Relaxed structures: Ag2CuVTe4

In Ag2CuVTe4, every V atom was replaced by Nb or Ta. Each began in the structure of Ag2CuVTe4, and the atoms and the lattice relaxed within its symmetry.

Ag2CuNbTe4 (P-42m), relaxed in PBEsol:
{"group": "P-42m", "cell": {"a": 6.242, "c": 5.942}, "sites": [["Ag", "2f", 0, 0.5, 0.5], ["Cu", "1a", 0, 0, 0], ["Nb", "1c", 0, 0, 0.5], ["Te", "4n", 0.2432, 0.2432, 0.7698]]}
